Relaxed structures from a DFT study of TiH(CH3)Cl2 adsorbed on Al-terminated Al3Ti(110)

They can include metastable forms and reference structures, such as a clean host or a free molecule. Learned potentials proposed many of the starting structures, and made any amorphous part.

A slab (Al66CCl2H4Ti19), relaxed in rev-vdW-DF2 with the first 48 atoms held:
92
Lattice="10.842 0 0 -2.7105 12.9145 0 0 0 25" pbc="T T F"
Al 1.355 2.152 6
Al 4.066 2.152 6
Al 6.776 2.152 6
Al 9.487 2.152 6
Al -1.355 6.457 6
Al 1.355 6.457 6
Al 4.066 6.457 6
Al 6.776 6.457 6
Al -1.355 10.762 6
Al 1.355 10.762 6
Al 4.066 10.762 6
Al 6.776 10.762 6
Al 0 0 7.355
Ti 2.711 0 7.355
Al 5.421 0 7.355
Ti 8.132 0 7.355
Ti 0 4.305 7.355
Al 2.71 4.305 7.355
Ti 5.421 4.305 7.355
Al 8.132 4.305 7.355
Al 0 8.61 7.355
Ti 2.711 8.61 7.355
Al 5.421 8.61 7.355
Ti 8.131 8.61 7.355
Al 1.355 2.152 8.71
Al 4.066 2.152 8.71
Al 6.776 2.152 8.71
Al 9.487 2.152 8.71
Al -1.355 6.457 8.71
Al 1.355 6.457 8.71
Al 4.066 6.457 8.71
Al 6.776 6.457 8.71
Al -1.355 10.762 8.71
Al 1.355 10.762 8.71
Al 4.066 10.762 8.71
Al 6.776 10.762 8.71
Ti 0 0 10.066
Al 2.711 0 10.066
Ti 5.421 0 10.066
Al 8.132 0 10.066
Al 0 4.305 10.066
Ti 2.71 4.305 10.066
Al 5.421 4.305 10.066
Ti 8.132 4.305 10.066
Ti 0 8.61 10.066
Al 2.711 8.61 10.066
Ti 5.421 8.61 10.066
Al 8.131 8.61 10.066
Al 1.351 2.145 11.387
Al 6.782 2.149 11.414
Al 9.492 2.147 11.373
Al 4.06 2.155 11.402
Al -1.351 6.461 11.374
Al 1.35 6.463 11.374
Al 4.061 6.455 11.402
Al 6.781 6.456 11.406
Al -1.354 10.761 11.41
Al 1.358 10.769 11.411
Al 4.067 10.764 11.415
Al 6.775 10.756 11.411
Ti 2.71 0.02 12.785
Ti 8.138 0.019 12.783
Ti 0.002 4.303 12.765
Ti 5.429 4.304 12.777
Ti 2.71 8.592 12.788
Ti 8.137 8.584 12.789
Al 2.703 4.306 12.905
Al 8.146 4.303 12.91
Al 8.135 12.885 12.944
Al 5.427 0.048 13.01
Al 0.004 8.637 12.952
Al 5.422 8.565 13.04
Al 1.333 2.143 14.028
Al 9.524 2.136 14.001
Al -1.321 6.461 14.006
Al 1.329 6.463 14.008
Al 4.014 2.157 14.12
Al 4.028 6.428 14.135
Al 6.81 6.436 14.144
Al -1.353 10.759 14.068
Al 1.364 10.766 14.064
Al 4.071 10.766 14.066
Al 6.774 10.758 14.066
Al 6.818 2.169 14.18
Ti 5.423 4.154 15.458
H 4.209 2.771 15.721
C 6.772 2.481 16.308
Cl 3.728 5.577 16.392
Cl 7.056 5.721 16.401
H 6.722 1.387 16.453
H 7.768 2.826 16.622
H 6.042 2.859 17.067

A slab (Al66CCl2H4Ti19), relaxed in rev-vdW-DF2 with the first 48 atoms held:
92
Lattice="10.842 0 0 -2.7105 12.9145 0 0 0 25" pbc="T T F"
Al 1.355 2.152 6
Al 4.066 2.152 6
Al 6.776 2.152 6
Al 9.487 2.152 6
Al -1.355 6.457 6
Al 1.355 6.457 6
Al 4.066 6.457 6
Al 6.776 6.457 6
Al -1.355 10.762 6
Al 1.355 10.762 6
Al 4.066 10.762 6
Al 6.776 10.762 6
Al 0 0 7.355
Ti 2.711 0 7.355
Al 5.421 0 7.355
Ti 8.132 0 7.355
Ti 0 4.305 7.355
Al 2.71 4.305 7.355
Ti 5.421 4.305 7.355
Al 8.132 4.305 7.355
Al 0 8.61 7.355
Ti 2.711 8.61 7.355
Al 5.421 8.61 7.355
Ti 8.131 8.61 7.355
Al 1.355 2.152 8.71
Al 4.066 2.152 8.71
Al 6.776 2.152 8.71
Al 9.487 2.152 8.71
Al -1.355 6.457 8.71
Al 1.355 6.457 8.71
Al 4.066 6.457 8.71
Al 6.776 6.457 8.71
Al -1.355 10.762 8.71
Al 1.355 10.762 8.71
Al 4.066 10.762 8.71
Al 6.776 10.762 8.71
Ti 0 0 10.066
Al 2.711 0 10.066
Ti 5.421 0 10.066
Al 8.132 0 10.066
Al 0 4.305 10.066
Ti 2.71 4.305 10.066
Al 5.421 4.305 10.066
Ti 8.132 4.305 10.066
Ti 0 8.61 10.066
Al 2.711 8.61 10.066
Ti 5.421 8.61 10.066
Al 8.131 8.61 10.066
Al 1.364 2.148 11.395
Al 4.072 2.147 11.376
Al 6.774 2.145 11.386
Al 9.485 2.158 11.415
Al 1.364 6.458 11.397
Al 4.073 6.463 11.376
Al 6.775 6.463 11.365
Al 9.485 6.454 11.425
Al -1.358 10.761 11.415
Al 1.352 10.754 11.41
Al 4.065 10.764 11.41
Al 6.777 10.767 11.413
Ti 2.718 0.014 12.78
Ti 8.133 0.026 12.795
Ti 0.024 4.307 12.778
Ti 5.425 4.304 12.766
Ti 2.717 8.588 12.779
Ti 8.131 8.584 12.794
Al 2.731 4.3 12.935
Al 8.124 4.3 12.875
Al 5.424 8.642 12.944
Al 0.002 0.04 13.021
Al -0.005 8.549 13.033
Al 2.716 12.888 12.951
Al 4.107 2.139 14.011
Al 6.758 2.146 14.028
Al 4.101 6.465 14.007
Al 6.747 6.474 13.985
Al 1.408 2.131 14.134
Al 9.446 2.196 14.145
Al 1.402 6.469 14.131
Al -1.35 10.757 14.068
Al 1.354 10.754 14.063
Al 4.068 10.76 14.068
Al 6.786 10.763 14.068
Al 9.447 6.366 14.194
Ti -0.041 4.297 15.461
H 9.526 2.965 15.704
H 8.122 5.309 16.244
C 9.167 5.655 16.26
Cl 1.454 5.992 16.436
Cl 1.378 2.587 16.46
H 9.195 6.677 16.676
H 9.667 5.05 17.065
